Relaxed surfaces of W2C (Pbcn)

Miller indices refer to the conventional cell with roughly a = 4.8 Å, b = 6.1 Å, c = 5.2 Å. A slab's termination, or an adsorbate's site, needn't be the most stable one. Unless it was free, the lattice is the bulk crystal's, which may come from another functional.

A (111) slab with H added as an adsorbate (C12HW24), relaxed in RPBE with the first 18 atoms held:
37
Lattice="7.0865 0 0 3.2024 7.0654 0 0 0 23.6627" pbc="T T F"
W 3.613 4.353 6.392
C 7.689 1.881 6.918
W 7.89 4.005 6.93
C 9.249 5.667 6.901
W 5.638 2.086 7.141
W 2.652 1.821 7.477
C 5.784 6.823 7.738
W 3.67 6.98 7.749
C 4.132 3.307 7.976
W 7.856 6.73 8.108
W 5.664 4.8 8.317
W 2.65 4.476 8.959
W 7.574 2.592 9.186
W 4.664 2.286 9.722
W 2.415 0.361 9.927
C 4.544 0.199 10.146
C 6.099 3.806 10.159
W 6.66 0.051 10.371
W 7.517 5.256 10.799
C 0.992 1.504 10.995
C 2.546 5.107 11.014
W 4.674 4.95 11.233
W 2.42 3.023 11.438
W 6.609 2.72 11.974
W 4.434 0.816 12.211
W 1.417 0.501 12.819
W 9.516 5.63 13.064
C 2.949 2.002 13.173
W 6.621 5.41 13.425
C 4.504 5.55 13.415
W 4.462 3.487 13.65
W 1.464 3.203 14.074
W 6.238 1.285 14.211
C 6.502 3.425 14.22
C 8.126 6.688 14.268
W 3.441 0.983 14.784
H 2.214 2.283 15.585

A (111) slab with H added as an adsorbate (C12HW24), relaxed in RPBE with the first 18 atoms held:
37
Lattice="7.0865 0 0 3.2024 7.0654 0 0 0 23.6627" pbc="T T F"
W 3.613 4.353 6.392
C 7.689 1.881 6.918
W 7.89 4.005 6.93
C 9.249 5.667 6.901
W 5.638 2.086 7.141
W 2.652 1.821 7.477
C 5.784 6.823 7.738
W 3.67 6.98 7.749
C 4.132 3.307 7.976
W 7.856 6.73 8.108
W 5.664 4.8 8.317
W 2.65 4.476 8.959
W 7.574 2.592 9.186
W 4.664 2.286 9.722
W 2.415 0.361 9.927
C 4.544 0.199 10.146
C 6.099 3.806 10.159
W 6.66 0.051 10.371
W 7.509 5.256 10.787
C 0.986 1.498 11.005
C 2.538 5.1 11.017
W 4.666 4.933 11.237
W 2.426 3.01 11.455
W 6.602 2.723 11.98
W 4.411 0.841 12.187
W 1.417 0.51 12.852
W 9.504 5.635 13.048
C 2.942 1.976 13.239
W 6.601 5.399 13.406
C 4.49 5.548 13.419
W 4.419 3.488 13.678
W 8.521 3.233 14.009
W 6.256 1.303 14.211
C 6.468 3.429 14.234
C 8.095 6.723 14.234
W 3.467 0.938 14.878
H 3.314 1.358 16.593
